Relaxed point defects in Ga7AlP8 (F-43m)

Each is one defect in a periodic cell, named by the atoms that it adds and removes. Nearby atoms may have rearranged, and its site needn't be the most stable one. Unless it was free, the lattice is the bulk crystal's, which may come from another functional.

Zn in place of one Al atom (Al3Ga28P32Zn, charge +1), loosely relaxed in r2SCAN:
64
Lattice="0 10.912 0 -10.912 0 0 0 0 10.912" pbc="T T T"
Ga -8.187 2.725 0.009
Ga -2.754 8.158 0.027
Al -0.048 5.459 0.079
Al -5.453 10.864 0.079
P -4.052 4.023 1.205
P -6.888 6.86 1.206
P -1.344 1.347 1.367
P -6.821 1.37 1.382
P -9.542 4.091 1.383
P -1.45 6.798 1.449
P -4.114 9.462 1.448
P -9.564 9.569 1.367
Ga -5.367 2.727 2.63
Ga -8.185 5.545 2.63
Ga -8.179 0.006 2.739
Ga -2.741 0 2.717
Ga -10.906 2.733 2.739
Ga -2.839 5.332 2.72
Ga -5.58 8.073 2.721
Ga 0 8.171 2.717
P -6.507 4.405 3.849
P -4.739 6.173 3.93
P -4.076 1.38 4.08
P -9.444 1.468 4.1
P -1.386 4.077 4.103
P -9.532 6.836 4.08
P -6.835 9.526 4.104
P -1.299 9.613 4.075
Ga -5.455 0.016 5.408
Ga -8.017 2.895 5.449
Ga -10.896 5.457 5.408
Al -10.831 0.08 5.47
Ga -2.718 2.715 5.485
Ga -8.197 8.194 5.485
Ga -2.48 8.432 5.682
Zn -5.418 5.494 5.995
P -6.771 1.397 6.796
P -1.346 1.358 6.832
P -9.515 4.14 6.796
P -1.361 6.777 6.82
P -9.554 9.566 6.832
P -4.135 9.551 6.82
P -4.042 3.985 6.945
P -6.927 6.87 6.945
Ga -8.174 0.043 8.154
Ga -10.869 2.738 8.154
Ga -2.721 5.425 8.224
Ga -5.487 8.191 8.224
Ga -0.012 8.205 8.194
Ga -2.707 10.9 8.195
Ga -5.432 2.665 8.264
Ga -8.246 5.48 8.264
P -9.54 1.372 9.539
P -6.843 4.069 9.544
P -1.303 4.091 9.543
P -4.095 6.817 9.537
P -6.821 9.609 9.543
P -4.085 1.272 9.594
P -9.639 6.826 9.594
P -1.388 9.524 9.574
Ga -2.656 2.667 10.833
Ga -8.245 8.256 10.833
Ga -10.908 0.004 10.895
Ga -5.472 5.44 10.863

Zn in place of one Al atom (Al7Ga56P64Zn, charge -1), relaxed in r2SCAN:
128
Lattice="-10.912 0 10.912 0 10.912 10.912 -10.912 10.912 0" pbc="T T T"
Ga 0 0 0.001
P -1.364 1.366 1.364
P -4.094 4.094 1.364
P -6.819 6.819 1.365
P -9.547 9.549 1.364
Ga -10.914 8.186 2.728
Ga -8.184 10.914 2.729
P -4.092 1.364 4.092
P -6.818 4.093 4.095
P -1.363 4.093 4.094
P -9.546 6.819 4.092
P -4.089 6.822 4.09
P -6.818 9.547 4.094
P -12.269 9.554 4.095
P -9.549 12.274 4.091
Al -10.912 10.918 5.45
Al -5.456 5.462 5.455
Ga -8.188 8.188 5.459
Ga -13.637 13.637 5.459
P -6.819 1.364 6.82
P -9.548 4.093 6.818
P -4.095 4.094 6.817
P -12.287 6.817 6.818
P -6.822 6.821 6.822
P -1.364 6.819 6.82
P -15.007 9.537 6.817
P -4.094 9.547 6.818
P -9.555 9.553 6.821
P -12.274 12.273 6.826
P -6.819 12.285 6.819
P -9.538 15.005 6.819
Ga -10.916 2.728 8.187
Ga -8.187 5.456 8.188
Ga -10.919 8.176 8.176
Ga -5.458 8.188 8.189
Ga -13.647 10.902 8.177
Ga -8.177 10.916 8.177
Ga -2.728 10.914 8.185
Ga -16.365 13.636 8.187
Ga -10.905 13.646 8.178
Ga -13.636 16.363 8.188
P -9.547 1.365 9.548
P -6.818 4.092 9.548
P -15.005 6.819 9.538
P -9.548 6.825 9.549
P -4.091 6.819 9.547
P -12.276 9.547 9.547
P -1.364 9.548 9.547
P -14.997 12.275 9.549
P -9.546 12.277 9.547
P -4.09 12.274 9.549
P -6.818 15.005 9.538
P -12.27 4.095 9.555
P -17.73 9.554 9.556
P -6.821 9.553 9.555
P -12.27 15.002 9.554
P -9.55 17.734 9.55
Ga -13.638 2.728 10.909
Al -10.912 5.456 10.911
Ga -19.096 8.185 10.91
Ga -13.646 8.177 10.905
Ga -8.175 8.176 10.92
Ga -2.728 8.186 10.916
Al -16.372 10.918 10.911
Ga -10.911 10.911 10.911
Al -5.45 10.918 10.911
Ga -19.098 13.64 10.917
Ga -13.645 13.646 10.92
Ga -8.177 13.647 10.905
Ga -16.367 16.368 10.922
Al -10.912 16.379 10.911
P -9.555 4.096 12.269
P -12.274 6.824 12.275
P -6.817 6.817 12.287
P -9.546 9.547 12.276
P -15.003 9.554 12.269
P -4.095 9.555 12.269
P -17.733 12.272 12.274
P -12.275 12.276 12.276
P -6.825 12.273 12.274
P -15.006 15.005 12.286
P -9.554 15.003 12.27
P -12.273 17.734 12.273
Ga -13.636 5.456 13.637
Ga -16.364 8.188 13.635
Ga -10.903 8.177 13.648
Ga -13.645 10.917 13.646
Ga -8.176 10.902 13.648
Ga -21.819 13.64 13.638
Ga -10.918 13.647 13.646
Ga -5.458 13.636 13.637
Ga -8.187 16.363 13.636
Ga -13.638 21.818 13.638
Ga -16.396 13.653 13.655
Ga -19.081 16.337 13.655
Ga -13.653 16.394 13.654
Ga -16.338 19.081 13.654
P -9.537 6.818 15.006
P -6.817 9.536 15.007
P -12.27 9.552 15.003
P -15.005 12.285 15.005
P -9.548 12.274 14.998
P -17.722 15.012 15.014
P -12.286 15.005 15.006
P -15.008 17.726 15.009
Ga -19.08 13.655 16.341
Ga -13.653 19.081 16.34
Ga -13.635 8.188 16.366
Ga -16.368 10.922 16.369
Al -10.912 10.918 16.372
Ga -8.186 13.636 16.366
Ga -13.655 13.653 16.396
Ga -21.813 16.367 16.369
Zn -16.368 16.372 16.368
Ga -10.921 16.368 16.367
Ga -19.083 19.082 16.397
Ga -16.367 21.814 16.368
P -9.556 9.555 17.729
P -12.273 12.273 17.733
P -15.014 15.013 17.72
P -17.726 17.725 17.727
Ga -16.34 13.655 19.08
Ga -13.655 16.338 19.081
Ga -19.082 16.394 19.083
Ga -21.82 19.098 19.096
Ga -16.397 19.082 19.084
Ga -19.098 21.819 19.098
Ga -16.368 16.368 21.813
